Relaxed structures: C2/m TaSb2(10-1) on Fm-3m Cu(110)

2 cells of TaSb2(10-1) on 8 of Cu(110), with [010] along [1-1-4]; the film is strained by +4.7% and +0.0% in the plane and −1.0% along its normal. The learned potential PET-MAD placed the film on the substrate, for up to three pairs of terminations. DFT then relaxed up to 6 Å on each side of the interface, with the rest of the substrate held and the rest of the film rigid, and the same atoms of each slab alone.

The interface (80 Cu, 24 Sb and 12 Ta atoms), relaxed in r2SCAN+rVV10:
116
Lattice="2.5239 7.1388 0 -10.0957 0 0 0 0 38.4" pbc="T T F"
Cu -8.83 1.783 7.542
Cu -6.306 1.783 7.542
Cu -3.782 1.783 7.542
Cu -1.258 1.783 7.542
Cu -6.306 5.352 7.542
Cu -3.782 5.352 7.542
Cu -1.258 5.352 7.542
Cu 1.266 5.352 7.542
Cu -7.568 3.568 8.677
Cu -5.044 3.568 8.677
Cu -2.52 3.568 8.677
Cu 0.004 3.568 8.677
Cu -7.568 7.137 8.677
Cu -5.044 7.137 8.677
Cu -2.52 7.137 8.677
Cu 0.004 7.137 8.677
Cu -8.829 1.785 9.974
Cu -6.305 1.785 9.974
Cu -3.781 1.785 9.974
Cu -1.257 1.785 9.974
Cu -6.305 5.354 9.974
Cu -3.781 5.354 9.974
Cu -1.257 5.354 9.974
Cu 1.267 5.354 9.974
Cu -10.094 0 11.209
Cu -7.57 0 11.209
Cu -5.047 0 11.209
Cu -2.523 0 11.209
Cu -7.57 3.569 11.209
Cu -5.046 3.569 11.209
Cu -2.523 3.569 11.209
Cu 0.001 3.569 11.209
Cu -8.834 1.785 12.448
Cu -6.31 1.785 12.448
Cu -3.786 1.785 12.448
Cu -1.262 1.785 12.448
Cu -6.31 5.354 12.448
Cu -3.786 5.354 12.448
Cu -1.262 5.354 12.448
Cu 1.262 5.354 12.448
Cu -7.577 0.002 13.729
Cu -5.051 0.002 13.729
Cu -7.579 3.567 13.724
Cu -5.054 3.556 13.733
Cu -2.516 3.578 13.702
Cu 0.003 3.591 13.733
Cu 0.002 7.136 13.734
Cu 2.52 7.137 13.713
Cu -1.257 1.794 14.939
Cu -8.847 1.778 14.983
Cu -6.318 1.769 15.003
Cu -3.778 1.779 14.977
Cu -6.314 5.353 14.976
Cu -3.797 5.35 14.962
Cu -1.257 5.388 15.006
Cu 1.26 5.373 15
Cu -7.572 3.549 16.212
Cu -2.522 3.597 16.176
Cu 2.512 7.123 16.22
Cu -2.523 0.028 16.329
Cu -5.076 3.575 16.256
Cu 0.025 3.613 16.261
Cu -5.057 7.1 16.256
Cu -2.535 7.133 16.256
Cu -1.218 1.863 17.363
Cu -8.829 1.726 17.474
Cu -3.865 1.816 17.455
Cu -6.349 5.334 17.514
Cu -3.765 5.329 17.49
Cu -1.253 5.376 17.545
Cu 1.228 5.369 17.539
Cu -6.319 1.7 17.578
Cu -2.604 3.528 18.588
Cu -0.117 0.078 18.691
Cu -7.663 3.47 18.653
Cu -4.924 0.002 18.777
Cu -5.121 3.537 18.799
Cu -0.059 3.638 18.83
Cu -4.928 6.905 18.814
Cu -2.384 0.933 19.163
Sb -8.475 1.592 20.23
Sb -6.908 5.225 20.23
Sb -0.674 6.206 20.526
Sb -1.789 2.852 20.848
Ta -0.662 0.336 21.459
Ta 0.731 4.009 21.488
Ta -6.646 2.901 22.017
Ta -5.341 6.581 22.072
Sb -5.178 0.369 22.354
Sb -3.986 3.968 22.393
Sb -8.964 1.793 23.365
Sb -7.651 5.366 23.371
Sb -1.99 1.024 23.96
Sb -0.708 4.6 23.966
Sb -5.677 2.499 24.656
Sb -4.402 6.091 24.684
Ta -3.073 3.526 25.202
Ta -1.805 7.091 25.207
Ta -0.239 2.374 25.875
Ta 1.023 5.943 25.875
Sb -7.753 3.43 26.44
Sb -6.491 6.999 26.44
Sb -2.555 1.288 27.16
Sb -1.293 4.857 27.16
Sb -5.744 0.564 27.729
Sb -4.481 4.134 27.729
Sb 0.639 2.016 28.759
Sb 1.901 5.585 28.759
Ta -6.724 2.99 29.043
Ta -5.462 6.559 29.043
Ta -3.957 1.895 29.556
Ta -2.695 5.464 29.556
Sb -1.54 3.014 30.426
Sb -0.278 6.583 30.426
Sb -6.288 0.785 30.956
Sb -5.026 4.354 30.956

The strained slab of C2/m TaSb2(10-1) alone (24 Sb and 12 Ta atoms), relaxed in r2SCAN+rVV10:
36
Lattice="2.5239 7.1388 0 -10.0957 0 0 0 0 24" pbc="T T F"
Sb -8.31 1.563 6.613
Sb -7.048 5.132 6.613
Sb -1.711 2.903 7.112
Sb -0.449 6.472 7.112
Ta -0.545 0.451 7.944
Ta 0.717 4.021 7.944
Ta -6.596 2.916 8.472
Ta -5.334 6.485 8.472
Sb -5.139 0.339 8.797
Sb -3.877 3.908 8.797
Sb -8.889 1.799 9.804
Sb -7.627 5.368 9.804
Sb -1.925 1.037 10.404
Sb -0.663 4.607 10.404
Sb -5.641 2.511 11.117
Sb -4.379 6.081 11.117
Ta -3.035 3.538 11.643
Ta -1.773 7.107 11.643
Ta -0.201 2.384 12.316
Ta 1.061 5.953 12.316
Sb -7.715 3.44 12.882
Sb -6.453 7.009 12.882
Sb -2.517 1.298 13.601
Sb -1.255 4.867 13.601
Sb -5.706 0.574 14.17
Sb -4.444 4.144 14.17
Sb 0.677 2.026 15.201
Sb 1.939 5.595 15.201
Ta -6.687 3 15.485
Ta -5.425 6.569 15.485
Ta -3.919 1.905 15.998
Ta -2.657 5.474 15.998
Sb -1.503 3.024 16.867
Sb -0.241 6.593 16.867
Sb -6.251 0.795 17.398
Sb -4.989 4.364 17.398
